Relaxed point defects in Mg4AgGaS6 (P3)

Each is one defect in a periodic cell, named by the atoms that it adds and removes. Nearby atoms may have rearranged, and its site needn't be the most stable one. Unless it was free, the lattice is the bulk crystal's, which may come from another functional.

Mg in place of one S atom (Ag4Ga4Mg17S23, charge +4), loosely relaxed in r2SCAN:
48
Lattice="-6.9428 0 6.4362 3.4714 -6.0126 6.4362 0 12.0252 6.4362" pbc="T T T"
S 0.1 -0.105 2.35
Mg -1.474 1.375 3.223
S -0.956 -2.122 5.582
S -4.568 0.108 5.56
S -1.243 1.947 5.588
S -1.033 6.081 5.599
S 2.216 -4.144 5.652
Ga -3.518 1.915 6.267
Mg 0.167 3.958 6.283
Ga 0.12 8.024 6.327
Mg 0.034 -0.082 6.401
Ag -3.37 -2.023 6.498
Ag -2.284 4.135 7.557
S -0.037 -4.009 8.639
S -3.518 1.969 8.646
S 0.083 7.978 8.615
S 0.001 3.954 8.747
S 0.04 -0.032 8.833
S -3.426 6.113 8.817
S -3.36 10.109 8.944
S -3.393 -2.006 9.053
Mg -1.184 1.916 9.529
Mg 2.383 4.033 9.543
Mg -1.089 -2.04 9.63
Mg -1.033 6.083 9.617
Mg -4.547 8.193 9.638
Mg -1.07 9.915 9.564
Mg -4.606 -0.063 9.654
Mg 2.178 0.449 9.664
Mg -4.216 4.037 9.716
S -1.32 2.099 11.945
S 2.477 3.811 11.964
S -1.075 6.174 12.019
S -4.704 7.953 12.039
Ag -3.414 -2.027 12.072
S -0.868 -2.031 12.119
S -4.592 0.216 12.101
S -4.483 3.968 12.073
Mg -0.017 0.273 12.747
Ga 0.052 8.012 12.743
Ga -3.418 2.004 12.768
Ag 0.103 4.059 12.893
Mg -3.351 6.12 12.869
S -3.355 2.061 15.068
S -3.486 6.025 15.264
Mg -1.191 6.001 15.962
Mg -4.597 8.024 16.053
Mg -3.442 5.914 19.22

Mg in place of one S atom (Ag4Ga4Mg17S23, charge -2), relaxed in r2SCAN:
48
Lattice="-6.9428 0 6.4362 3.4714 -6.0126 6.4362 0 12.0252 6.4362" pbc="T T T"
S -0.046 -0.104 2.246
S 0.088 3.936 2.617
Mg -1.069 1.923 3.148
S -0.953 1.591 5.506
S 2.029 -4.215 5.586
S -1.068 -2.098 5.716
S -1.229 6.079 5.7
S -4.7 0.371 5.771
Mg 0.53 -0.213 6.359
Ag -0.087 3.822 6.423
Ga -0.101 7.93 6.356
Ag 2.655 -1.814 6.697
Ga -2.907 2.669 6.661
Mg -4.627 0.076 8.162
S -0.082 7.983 8.713
S 0.008 -3.981 8.75
S 0.07 0.086 8.822
S -3.547 -1.933 8.948
S -0.071 3.982 9.02
S -3.514 5.914 8.97
S -3.487 10.058 9.201
Mg -1.144 -1.888 9.515
S -3.492 1.665 9.528
Mg 2.359 -0.056 9.641
Mg 2.275 3.955 9.55
Mg -1.197 5.975 9.681
Mg -4.653 7.977 9.669
Mg -1.143 10.006 9.695
Mg -1.051 1.968 9.943
Mg -4.598 3.88 9.917
Mg -3.625 -0.326 11.149
S -1.533 -1.592 11.848
S 2.385 3.811 12.021
S -1.24 6.233 12.139
S -4.86 7.915 12.156
S -4.502 4.049 12.323
S -1.127 2.155 12.356
Ag -3.578 10.062 12.631
Mg 3.34 5.912 12.677
Ga -3.563 1.832 12.808
Ga -0.062 8.032 12.845
Mg -0.136 0.046 12.928
Mg -3.506 6.073 13.017
Ag 0.061 4.243 13.103
S -3.456 1.979 15.325
S -3.471 6.069 15.459
Mg -4.719 8.086 16.047
Mg -1.141 6.079 16.224

Mg in place of one S atom (Ag4Ga4Mg17S23, charge +3, atomic moments summing to 0.4 μB), loosely relaxed in r2SCAN:
48
Lattice="-6.9428 0 6.4362 3.4714 -6.0126 6.4362 0 12.0252 6.4362" pbc="T T T"
S -0.063 0.009 2.407
S 0.002 4.077 2.592
Mg -1.162 2.048 3.136
S 2.031 -4.133 5.642
S -1.32 1.982 5.604
S -1.009 -2.12 5.657
S -1.138 6.183 5.665
S -4.705 0.267 5.825
Ga -3.421 2.129 6.389
Ga -0.04 8 6.446
Mg -0.368 -0.009 6.529
Ag -0.023 4.043 6.536
Mg -3.348 6.055 6.598
Mg -4.668 -0.026 8.357
S -3.46 2.077 8.686
S -0.023 -4.04 8.755
S -0.02 8.045 8.75
S 0.015 0.044 8.865
S -0.029 4.076 9.045
S -3.479 6.04 8.981
S -3.537 10.008 9.097
Mg -1.063 -2.017 9.542
S -3.485 -1.699 9.551
Mg -1.139 2.081 9.574
Mg -1.189 10.01 9.604
Mg 2.319 0.071 9.664
Mg -4.631 4.037 9.691
Mg 2.261 4.076 9.674
Mg -1.161 6.061 9.718
Mg -4.672 7.997 9.743
Mg -2.976 -0.37 11.544
S -1.512 1.644 12.015
S -0.981 -1.99 12.073
S 2.349 3.826 12.111
S -4.517 3.93 12.142
S -1.224 6.152 12.172
S -4.819 7.932 12.204
Ag -3.513 10.048 12.207
Mg 3.205 5.938 12.849
Ga -0.091 7.957 12.885
Ga -3.591 2.084 12.982
Ag -0.048 3.997 12.987
Mg -3.515 6.021 13.017
Ag -3.265 -2.67 13.166
S -3.496 2.077 15.245
S -3.504 6.115 15.447
Mg -1.197 6.012 16.118
Mg -4.681 8.142 16.083

Mg in place of one S atom (Ag4Ga4Mg17S23, charge +1, atomic moments summing to 0.5 μB), loosely relaxed in r2SCAN:
48
Lattice="-6.9428 0 6.4362 3.4714 -6.0126 6.4362 0 12.0252 6.4362" pbc="T T T"
S -0.008 -0.014 2.396
S 0.019 4.042 2.714
Mg -1.121 2.008 3.199
S 2.06 -4.158 5.642
S -1.207 1.785 5.642
S -0.902 -2.014 5.727
S -4.671 0.247 5.791
S -1.195 6.187 5.759
Mg 0.473 -0.01 6.435
Ga -3.316 2.117 6.365
Ag -0.041 3.944 6.476
Mg -3.512 6.051 6.522
Ga -0.079 8.023 6.469
Mg -4.62 -0.002 8.284
S -3.432 2.089 8.679
S 0.015 -4.033 8.755
S 0.001 8.055 8.788
S 0.117 0.045 8.858
S -3.497 6.072 8.942
S -0.051 4.048 9.047
S -3.494 10.017 9.053
S -3.414 -1.727 9.356
Mg -0.994 -1.969 9.572
Mg -1.119 2.005 9.623
Mg 2.255 4.043 9.682
Mg -4.603 4.056 9.732
Mg -1.181 6.05 9.696
Mg -4.704 8.038 9.711
Mg -1.162 10.025 9.682
Mg 2.377 0.084 9.752
Mg -3.349 -0.319 11.469
S -1.691 1.59 11.993
S -1 -2.087 12.08
S 2.273 3.838 12.146
S -4.51 4.073 12.16
S -1.229 6.195 12.167
S -4.848 7.998 12.2
Ag -3.403 10.036 12.363
Mg 3.24 5.931 12.836
Ga -4.106 1.913 12.926
Ag -0.288 3.793 12.902
Ga -0.066 8.002 12.859
Mg -3.524 6.085 13.024
Ag -3.586 -2.316 13.168
S -3.512 2.087 15.252
S -3.492 6.113 15.468
Mg -1.161 6.013 16.107
Mg -4.638 8.172 16.097

Mg in place of one S atom (Ag4Ga4Mg17S23, charge -1, atomic moments summing to 0.5 μB), loosely relaxed in r2SCAN:
48
Lattice="-6.9428 0 6.4362 3.4714 -6.0126 6.4362 0 12.0252 6.4362" pbc="T T T"
S -0.052 -0.086 2.237
S 0.054 3.981 2.627
Mg -1.078 1.934 3.133
S -0.931 1.615 5.496
S 2.064 -4.077 5.619
S -1.001 -2.057 5.727
S -4.715 0.358 5.744
S -1.244 6.109 5.758
Mg 0.531 -0.141 6.396
Ag -0.092 3.845 6.439
Ga -0.097 7.961 6.407
Ga -2.889 2.686 6.643
Mg -4.649 0.075 8.117
S 0.005 -4.004 8.744
S -0.08 8 8.744
S 0.093 0.058 8.836
S -3.546 -1.908 8.95
S -0.071 3.983 9.03
S -3.531 5.903 8.991
S -3.498 10.026 9.182
Mg -1.134 -1.934 9.488
S -3.497 1.69 9.459
Mg 2.266 3.961 9.577
Mg 2.351 -0.035 9.735
Mg -1.206 5.98 9.678
Mg -4.657 7.964 9.698
Mg -1.154 10.028 9.696
Mg -1.061 1.971 9.891
Mg -4.623 3.876 9.913
Mg -3.478 -0.271 11.01
S -1.535 -1.639 11.843
S 2.354 3.821 12.047
S -1.225 6.221 12.14
S -4.861 7.891 12.18
S -1.275 2.047 12.324
S -4.496 3.953 12.331
Ag -3.561 10.067 12.594
Mg 3.314 5.956 12.66
Ga -0.059 8.026 12.844
Ga -3.625 1.786 12.896
Mg -0.152 0.006 12.961
Mg -3.507 6.018 13.021
Ag -4.038 -1.754 13.084
Ag -0.016 4.129 13.075
S -3.472 1.972 15.319
S -3.49 6.063 15.464
Mg -4.711 8.097 16.05
Mg -1.15 6.052 16.206

Mg in place of one Ag atom (Ag3Ga4Mg17S24, charge +1), loosely relaxed in r2SCAN:
48
Lattice="-6.9428 0 6.4362 3.4714 -6.0126 6.4362 0 12.0252 6.4362" pbc="T T T"
Mg 0.005 -0.026 0.037
S 0.003 4.01 2.384
S -0.002 0.011 2.47
Mg -1.174 2.019 3.171
S -1.335 1.954 5.632
S -1.142 6.192 5.626
S 2.197 -4.03 5.688
S -0.99 -2.075 5.667
S -4.626 0.191 5.668
Ga -3.476 1.992 6.404
Ga 0.012 8.009 6.392
Ag -3.48 -2.022 6.498
Mg -0.036 0.035 6.466
Ag 0.005 4.02 6.482
Mg -3.435 6.034 6.478
S -0.006 -3.998 8.723
S -3.474 2.003 8.718
S -0.007 8.016 8.716
S 0.006 0.002 8.896
S -3.472 6.015 8.903
S 0.001 4.008 9.015
S -3.468 10.023 9.001
S -3.477 -2.009 9.081
Mg -1.153 -2.006 9.621
Mg -4.627 0.01 9.619
Mg 2.334 0.011 9.61
Mg -1.16 2.018 9.634
Mg -4.626 4.003 9.615
Mg 2.31 3.99 9.639
Mg -1.143 6.015 9.637
Mg -1.167 10.007 9.635
Mg -4.624 8.036 9.651
S -1.077 -2.087 12.128
S -4.603 0.124 12.124
S -1.321 1.886 12.087
S -4.474 3.889 12.07
S 2.484 3.909 12.095
S -1.127 6.216 12.097
S -4.777 7.911 12.111
Mg -3.476 -1.996 12.807
Ga -3.45 2.01 12.84
Ga -0.014 8.041 12.842
Ag -0.006 3.989 12.887
Mg -3.455 5.992 12.901
S -3.461 2.002 15.148
S -3.466 6.001 15.339
Mg -4.649 7.997 16.044
Mg -1.143 6.005 16.072

Ga in place of one S atom (Ag4Ga5Mg16S23, charge +1), relaxed in r2SCAN:
48
Lattice="-6.9428 0 6.4362 3.4714 -6.0126 6.4362 0 12.0252 6.4362" pbc="T T T"
S -0.059 0.025 2.441
S -0.003 4.074 2.504
Mg -1.19 2.074 3.141
S 2.023 -4.146 5.637
S -1.298 1.903 5.599
S -1.11 6.145 5.634
S -1.244 -2.258 5.666
S -4.656 0.253 5.883
Mg -0.343 -0.194 6.443
Ga -3.405 2.165 6.388
Ag 0.111 3.981 6.41
Ga -0.003 7.972 6.391
Mg -3.395 6.117 6.498
Mg -4.641 0.064 8.473
S -3.401 2.13 8.697
S -0.038 8.033 8.711
S -0.056 -3.98 8.763
S 0.023 0.029 8.823
S 0.042 4.059 8.943
S -3.451 6.071 8.918
S -3.5 10.091 9.094
S -3.542 -1.856 9.313
Mg -1.147 -1.938 9.624
Mg 2.353 0.103 9.623
Mg -1.071 2.072 9.632
Mg 2.346 3.994 9.57
Mg -1.192 9.998 9.635
Mg -4.625 4.086 9.664
Mg -1.135 6.007 9.667
Mg -4.632 8.063 9.684
S 2.504 3.858 12.034
S -0.994 -1.989 12.084
S -1.095 2.03 12.066
S -4.388 3.859 12.07
S -1.17 6.119 12.129
Ga -4.613 -0.159 12.249
S -4.784 7.879 12.156
Ga -3.286 1.891 12.71
Ag -3.353 -2.391 12.935
Mg -3.471 5.942 12.949
Mg 3.283 5.968 12.865
Ga -0.115 7.953 12.876
Ag 0.121 4.07 13.009
Ag -3.564 9.84 13.19
S -3.406 2.032 15.132
S -3.457 6.079 15.397
Mg -4.702 8.054 16.046
Mg -1.169 6.044 16.199

Ga in place of one S atom (Ag4Ga5Mg16S23, charge +3), loosely relaxed in r2SCAN:
48
Lattice="-6.9428 0 6.4362 3.4714 -6.0126 6.4362 0 12.0252 6.4362" pbc="T T T"
S -0.03 0.02 2.417
S 0.054 4.048 2.696
Mg -1.17 2.045 3.154
S 2.079 -4.047 5.626
S -1.258 1.962 5.612
S -1.007 -2.103 5.664
S -1.157 6.208 5.653
S -4.653 0.237 5.804
Ga -3.381 2.136 6.354
Ga -0.091 8.035 6.448
Mg -0.147 0.005 6.469
Ag -0.072 4.076 6.566
Mg -3.403 6.012 6.585
Mg -4.647 0.038 8.289
S -3.417 2.085 8.66
S -0.063 8.046 8.749
S -0.035 -3.986 8.768
S 0.059 0.05 8.845
S -3.467 6.053 8.984
S -3.519 10.038 9.016
S 0.007 4.075 9.06
S -3.554 -1.879 9.313
Mg -1.127 2.058 9.543
Mg -1.098 -1.936 9.605
Mg -1.208 10.036 9.599
Mg 2.351 0.052 9.662
Mg -4.559 4.024 9.693
Mg 2.286 4.045 9.7
Mg -1.158 6.048 9.701
Mg -4.578 8.049 9.776
Ga -4.445 -1.027 11.378
S -1.386 1.72 11.997
S -0.991 -2.029 12.07
S 2.332 3.882 12.134
S -4.478 3.968 12.171
S -1.187 6.183 12.156
S -4.857 7.951 12.22
Ag -3.444 9.922 12.688
Mg 3.261 5.983 12.838
Ag -0.191 3.872 12.918
Ga -0.069 7.986 12.901
Mg -3.483 6.088 12.986
Ga -3.082 2.573 13.114
Ag -3.181 -2.497 13.182
S -3.407 2.083 15.259
S -3.457 6.038 15.419
Mg -4.727 7.978 16.008
Mg -1.146 6.017 16.118

Ga in place of one S atom (Ag4Ga5Mg16S23, charge -1), loosely relaxed in r2SCAN:
48
Lattice="-6.9428 0 6.4362 3.4714 -6.0126 6.4362 0 12.0252 6.4362" pbc="T T T"
S -0.216 -0.047 2.19
S 0.041 3.952 2.634
Mg -1.15 1.958 3.171
S 2.085 -3.975 5.642
S -1.188 1.768 5.619
S -1.088 6.15 5.629
S -1.2 -2.196 5.65
S -4.625 0.29 5.757
Ga -3.325 2.142 6.339
Ag 0.113 3.927 6.373
Ga -0.007 7.996 6.352
Ag -3.603 -1.974 6.543
Mg -3.393 6.031 6.468
Mg -0.035 -0.273 6.575
Ag 2.501 -1.455 6.849
S -3.337 2.113 8.622
S -0.033 -3.966 8.74
S -0.048 8.022 8.692
Mg -4.766 0.148 8.937
S -3.452 6.026 8.921
S -0.038 0.012 8.991
S 0.015 4.027 8.952
S -3.51 -1.917 9.083
S -3.52 10.061 9.093
Mg 2.355 0.013 9.566
Mg 2.332 3.973 9.551
Mg -1.196 10.005 9.627
Mg -1.192 -1.981 9.711
Mg -1.115 2.053 9.735
Mg -4.578 3.984 9.706
Mg -1.139 5.999 9.655
Mg -4.635 8.021 9.679
Ga -4.743 0.311 11.533
S 2.495 3.889 12.001
S -0.973 -2.043 12.118
S -4.339 3.978 12.135
S -1.144 6.175 12.121
S -4.777 7.932 12.145
S -1.093 2.009 12.169
Mg 3.354 6.067 12.673
Ga -3.347 1.863 12.754
Ga -0.049 8.017 12.832
Ag 0.114 4.097 13.005
Mg -3.449 6.042 12.971
S -3.407 2.018 15.186
S -3.483 6.091 15.426
Mg -4.707 8.113 16.068
Mg -1.151 6.065 16.156

Ga in place of one S atom (Ag4Ga5Mg16S23, charge -3), loosely relaxed in r2SCAN:
48
Lattice="-6.9428 0 6.4362 3.4714 -6.0126 6.4362 0 12.0252 6.4362" pbc="T T T"
S -0.084 -0.096 2.24
S 0.034 3.947 2.612
Mg -0.9 1.899 3.379
S -1.082 6.159 5.543
S 2.13 -3.952 5.604
S -4.852 0.281 5.622
S -1.644 1.651 5.639
S -1.142 -2.117 5.679
Ga -0.047 7.993 6.262
Ga 0.025 -3.914 6.409
Ag -3.617 -1.81 6.393
Ga -3.667 2.116 6.378
Ag 2.598 -1.329 6.727
Mg -0.134 -0.073 6.698
Ag 0.733 2.671 6.652
S -0.05 8.026 8.639
S 0.075 -3.971 8.736
S -3.484 2.046 8.668
S 0.018 3.973 8.839
S -3.436 6.002 8.842
S -3.473 -2.019 8.914
S -0.137 -0.03 9.129
S -3.46 10.071 9.06
Mg 2.323 0.026 9.421
Mg -4.673 0.014 9.475
Mg 2.336 3.984 9.481
Mg -1.125 5.97 9.553
Mg -4.56 8.01 9.649
Mg -1.219 -2.076 9.748
Mg -1.206 2.065 9.72
Mg -1.148 10.021 9.664
Mg -4.622 3.968 9.765
Ga -5.065 0.685 11.836
S 2.445 3.91 11.95
S -1.065 6.29 12.04
S -4.077 4.2 12.087
S -4.784 8.038 12.099
S -1.163 -1.995 12.161
S -1.069 2.055 12.156
Mg 3.262 6.047 12.736
Mg 0.088 0.024 12.794
Ga -3.363 1.962 12.765
Mg -3.355 6.246 12.922
Ag 0.066 4.165 12.961
S -3.325 2.059 15.23
S -3.461 6.104 15.353
Mg -4.705 8.091 16.035
Mg -1.117 6.087 16.084

Ga in place of one S atom (Ag4Ga5Mg16S23, charge +2, atomic moments summing to 0.6 μB), loosely relaxed in r2SCAN:
48
Lattice="-6.9428 0 6.4362 3.4714 -6.0126 6.4362 0 12.0252 6.4362" pbc="T T T"
S -0.076 -0.001 2.402
S 0.065 4.039 2.609
Mg -1.161 2.051 3.153
S 2.061 -4.11 5.639
S -1.206 1.912 5.609
S -1.19 6.181 5.645
S -1.042 -2.074 5.704
S -4.663 0.167 5.838
Ga -3.346 2.038 6.331
Mg 0.04 -0.036 6.381
Ga -0.131 8.027 6.447
Mg -3.498 5.96 6.462
Ag -3.426 -2.085 6.619
Ag 0.037 4.061 6.562
Mg -4.686 0.046 8.39
S -3.439 2.094 8.626
S -0.026 -4.026 8.746
S 0.138 -0.001 8.775
S -0.048 8.024 8.757
S -3.504 6.091 8.875
S -0.072 3.978 9.099
S -3.497 10.044 9.139
S -3.49 -1.799 9.322
Mg -1.16 1.908 9.543
Mg -1.065 -1.957 9.551
Mg 2.424 0.081 9.609
Mg -1.198 6.018 9.649
Mg 2.256 4.003 9.676
Mg -4.557 4.062 9.69
Mg -1.174 10.003 9.665
Mg -4.654 8.047 9.786
Ga -3.92 -0.41 11.657
S -1.966 1.058 11.758
S -0.962 -2.164 12.012
S -4.431 3.962 12.143
S -1.279 6.28 12.105
S 2.199 3.851 12.154
S -4.885 8.034 12.234
Mg 3.236 5.93 12.826
Ga -0.069 8.024 12.87
Mg -3.584 6.102 12.983
Ag -3.237 -2.505 13.086
Ga -2.625 2.879 13.082
Ag -0.298 4.113 13.08
S -3.402 2.113 15.186
S -3.506 6.065 15.436
Mg -4.693 8.09 16.056
Mg -1.19 6.026 16.165

Ga in place of one S atom (Ag4Ga5Mg16S23, charge -2, atomic moments summing to 0.4 μB), relaxed in r2SCAN:
48
Lattice="-6.9428 0 6.4362 3.4714 -6.0126 6.4362 0 12.0252 6.4362" pbc="T T T"
S -0.083 -0.061 2.23
S 0.045 3.915 2.786
Mg -1.088 1.891 3.26
S 2.132 -4.026 5.613
S -1.071 -2.104 5.631
S -4.65 0.309 5.634
S -1.151 6.173 5.608
S -1.287 1.804 5.686
Ga -0.04 7.997 6.321
Ga 0.008 -3.948 6.382
Ga -3.416 2.139 6.359
Ag 0.075 3.935 6.369
Mg 0.082 -0.127 6.595
Ag 2.655 -1.59 6.937
S -3.431 2.063 8.65
S 0.042 -3.967 8.721
S -0.031 8.008 8.671
S -3.43 -2.086 8.785
S -3.472 6.012 8.895
S -0.085 0.024 9.032
S -0.035 4.012 8.973
S -3.47 10.052 9.073
Mg -4.631 -0.027 9.232
Mg 2.325 -0.004 9.501
Mg 2.284 3.99 9.58
Mg -1.161 6.012 9.636
Mg -4.645 8.023 9.628
Mg -1.137 10.014 9.616
Mg -1.213 -2.008 9.693
Mg -1.204 2.042 9.769
Mg -4.576 3.967 9.758
Ga -4.664 0.195 11.72
S 2.464 3.915 12.03
S -1.028 -2.037 12.11
S -1.149 6.258 12.103
S -4.816 7.944 12.083
S -1.183 2.057 12.201
S -4.359 4.08 12.173
Ag -3.56 10.098 12.675
Ga -3.501 1.919 12.806
Mg -0.002 0.048 12.863
Ag 0.047 4.135 12.964
Mg -3.447 6.126 12.959
S -3.443 2.053 15.249
S -3.478 6.059 15.399
Mg -4.673 8.094 16.046
Mg -1.13 6.072 16.069
Mg -3.534 6.051 19.148

Ga in place of one Ag atom (Ag3Ga5Mg16S24, charge +2), loosely relaxed in r2SCAN:
48
Lattice="-6.9428 0 6.4362 3.4714 -6.0126 6.4362 0 12.0252 6.4362" pbc="T T T"
Mg 0.023 -0.023 0.061
S 0.002 4.015 2.318
S 0.005 0.033 2.496
Mg -1.212 2 3.177
S -1.001 -2.041 5.644
S -4.64 0.174 5.647
S -1.379 2.001 5.633
S -1.155 6.183 5.618
S 2.274 -3.876 5.738
Ga -0.034 -3.917 6.427
Ga -3.522 1.952 6.422
Ga 0.017 8.005 6.391
Mg -0.068 0.047 6.47
Ag 0.013 4.039 6.483
Mg -3.441 6.054 6.498
S -0.022 -3.968 8.733
S -3.485 1.981 8.723
S 0.003 8.018 8.714
S -0.004 -0.003 8.896
S -3.459 6.008 8.913
S -3.484 -2.01 8.995
S 0.008 4.006 9.007
S -3.469 10.025 8.993
Mg -1.202 -1.989 9.614
Mg -4.616 -0.031 9.615
Mg 2.309 0.053 9.612
Mg -1.156 2.027 9.623
Mg -4.58 3.995 9.612
Mg 2.312 3.991 9.642
Mg -1.119 6.018 9.634
Mg -1.168 10.005 9.609
Mg -4.606 8.037 9.662
S -1.296 1.895 12.078
S -4.483 3.815 12.06
S 2.501 3.92 12.098
S -1.063 6.246 12.098
S -4.777 7.858 12.106
S -1.257 -2.087 12.185
S -4.516 -0.023 12.18
Ga -3.486 -2.001 12.904
Ga -3.395 1.986 12.866
Ag 0.017 3.998 12.887
Mg -3.429 5.955 12.892
Ag -3.5 9.966 12.86
S -3.445 1.995 15.155
S -3.474 6 15.333
Mg -1.153 6.002 16.046
Mg -4.631 8.015 16.004

Ga in place of one Ag atom (Ag3Ga5Mg16S24, charge +1, atomic moments summing to 0.7 μB), relaxed in r2SCAN:
48
Lattice="-6.9428 0 6.4362 3.4714 -6.0126 6.4362 0 12.0252 6.4362" pbc="T T T"
S 0.003 4.01 2.364
S 0 -0.001 2.468
Mg -1.175 2 3.163
S -1.315 1.951 5.626
S -1.134 6.192 5.618
S 2.165 -4.089 5.696
S -0.996 -2.086 5.664
S -4.611 0.179 5.663
Ga -3.452 1.973 6.402
Ga 0.016 8.009 6.392
Ag -3.48 -2.029 6.498
Mg -0.067 0.025 6.487
Ag 0.009 4.021 6.474
Mg -3.424 6.051 6.479
S -0.01 -4.002 8.731
S -3.462 1.995 8.717
S -0.005 8.009 8.716
S -0.004 -0.006 8.914
S -3.467 6.021 8.901
S 0.001 4.004 9.009
S -3.467 10.02 8.995
S -3.48 -2.008 9.073
Mg -1.164 -2.015 9.638
Mg -4.628 0.009 9.626
Mg 2.326 0.024 9.601
Mg -1.158 2.018 9.647
Mg -4.607 4.001 9.598
Mg 2.306 3.997 9.644
Mg -1.14 6.01 9.639
Mg -4.625 8.038 9.646
Mg -1.168 9.999 9.633
S -1.002 -2.095 12.137
S -4.67 0.213 12.123
S -1.333 1.888 12.094
S -4.472 3.923 12.059
S 2.484 3.905 12.096
S -1.137 6.204 12.099
S -4.778 7.919 12.105
Ga -3.476 -1.979 12.782
Ga -3.461 2.047 12.847
Ag 0 3.984 12.883
Mg -3.459 6.011 12.91
Ga -0.036 8.029 12.853
Mg -6.916 11.982 12.913
S -3.464 2.014 15.152
S -3.467 6.007 15.346
Mg -1.141 5.998 16.073
Mg -4.649 8.004 16.053

Ga in place of one Mg atom (Ag4Ga5Mg15S24, charge -1), relaxed in r2SCAN:
48
Lattice="-6.9428 0 6.4362 3.4714 -6.0126 6.4362 0 12.0252 6.4362" pbc="T T T"
S -0.007 -0.008 2.61
S 0.028 4.006 2.578
Mg -1.153 2.009 3.216
S 1.997 -3.819 5.586
S -4.26 0.164 5.576
S -1.167 -2.033 5.674
S -1.177 2.024 5.685
S -1.159 6.034 5.65
Ga -0.07 -3.884 6.368
Mg -0.017 0.002 6.397
Ga -3.338 2.017 6.374
Ga -0.094 7.905 6.364
Ag 0.175 4.005 6.521
Mg -3.459 5.986 6.469
S 0.009 -3.97 8.698
S -3.446 2.005 8.712
S -0.051 8.008 8.693
S 0.01 0.001 8.861
S -3.476 6.016 8.902
S -3.459 -2 9.04
S -0.016 4.036 9.038
S -3.515 9.997 8.983
Mg -1.147 -2.007 9.643
Mg -4.626 0.006 9.636
Mg 2.324 -0.016 9.625
Mg -1.148 2.007 9.622
Mg -4.61 3.985 9.633
Mg 2.304 3.975 9.636
Mg -1.201 10.022 9.644
Mg -1.161 6.035 9.672
Mg -4.656 8.016 9.652
S 2.287 3.654 12.019
S -0.961 -2.114 12.097
S -4.618 0.2 12.098
S -1.314 1.858 12.074
S -4.36 3.931 12.087
S -1.184 6.259 12.117
S -4.858 7.855 12.1
Ga -3.448 1.98 12.825
Ag -3.426 -1.99 12.911
Ag -0.086 4.026 12.889
Mg -3.463 6.035 12.963
Ag -3.608 9.915 12.963
S -3.474 1.992 15.142
S -3.474 6.03 15.395
Mg -1.1 6.043 16.059
Mg -4.697 8.061 16.062
Ga -3.439 6.041 19.18

Ga in place of one Mg atom (Ag8Ga9Mg31S48, charge +1), relaxed in r2SCAN:
96
Lattice="0 0 -12.8723 -6.9428 -12.0252 0 -13.8855 0 0" pbc="T T T"
Mg -17.349 -6.023 -12.853
Mg -10.401 -6.022 -12.863
Mg -13.884 -0.006 -12.843
Mg -6.944 -0.004 -12.843
S -17.383 -9.987 -10.588
S -10.418 -10.023 -10.601
S -7.005 -4.108 -10.553
S -13.86 -4.006 -10.591
S -6.952 -11.975 -10.405
S -17.345 -6.009 -10.417
S -10.277 -6.001 -10.37
S -6.948 -0.009 -10.408
S -13.85 -8.002 -10.323
S -7.019 -7.872 -10.298
S -10.419 -1.986 -10.334
S -3.484 -2.015 -10.323
Mg -18.505 -12.008 -9.676
Mg -15.049 -9.993 -9.695
Mg -8.141 -9.983 -9.663
Mg -11.556 -8.051 -9.659
Mg -4.633 -7.988 -9.665
Mg -15.013 -6.008 -9.677
Mg -11.565 -3.962 -9.663
Mg -4.619 -4.013 -9.665
Mg -8.13 -2.004 -9.665
Mg -1.162 -2.001 -9.696
Mg -4.619 -0.007 -9.676
Ga -8.085 -5.982 -9.647
S -8.089 -5.831 -7.328
S -18.515 -11.837 -7.221
S -11.574 -11.838 -7.22
S -15.207 -10.115 -7.237
S -8.26 -10.114 -7.22
S -18.353 -8.106 -7.224
S -11.405 -8.119 -7.22
S -15.043 -5.824 -7.223
S -11.73 -4.105 -7.225
S -4.765 -4.108 -7.218
S -14.865 -2.095 -7.239
S -7.942 -2.088 -7.22
Ga -17.354 -10.024 -6.487
Ga -10.411 -10.03 -6.475
Ga -13.889 -4.007 -6.485
Ga -6.908 -3.972 -6.514
Mg -13.885 -12.008 -6.396
Ag -13.892 -8.019 -6.431
Ag -6.933 -8.037 -6.421
Mg -17.342 -6.025 -6.384
Mg -10.439 -6.022 -6.426
Ag -10.428 -1.998 -6.416
Ag -3.446 -1.988 -6.426
Mg -13.881 -0.004 -6.403
S -17.356 -10.021 -4.164
S -10.413 -10.025 -4.156
S -13.88 -4.01 -4.162
S -6.953 -4.032 -4.198
S -17.357 -6.017 -3.956
S -10.405 -6.018 -4.001
S -6.946 -0.01 -3.964
S -0.002 -0.005 -3.972
S -13.881 -8.024 -3.879
S -6.943 -8.022 -3.889
S -10.411 -2.009 -3.867
S -3.477 -2.018 -3.874
Mg -8.089 -6.026 -3.261
Mg -15.051 -10.013 -3.24
Mg -8.107 -10.018 -3.245
Mg -18.519 -8.037 -3.242
Mg -11.575 -8.032 -3.247
Mg -15.021 -6.016 -3.25
Mg -11.575 -4.004 -3.248
Mg -4.645 -4.006 -3.242
Mg -15.051 -2.023 -3.244
Mg -8.105 -2.03 -3.245
Mg -11.557 0 -3.249
Mg -4.614 -0.006 -3.249
S -18.521 -11.839 -0.788
S -11.577 -11.838 -0.79
S -15.215 -10.125 -0.778
S -8.259 -10.119 -0.778
S -18.366 -8.115 -0.776
S -11.406 -8.106 -0.779
S -8.106 -5.854 -0.802
S -15.043 -5.825 -0.79
S -11.727 -4.126 -0.781
S -4.803 -4.114 -0.767
S -14.872 -2.105 -0.782
S -7.936 -2.119 -0.769
Ga -10.418 -10.025 -0.06
Ga -6.961 -4.045 -0.081
Ga -17.367 -10.027 -0.045
Ag -13.898 -8.023 -0.012
Ag -6.948 -8.036 -0.035
Ga -13.882 -4.016 -0.048
Ag -10.428 -2.006 -0.024
Ag -3.468 -2.003 -0.012
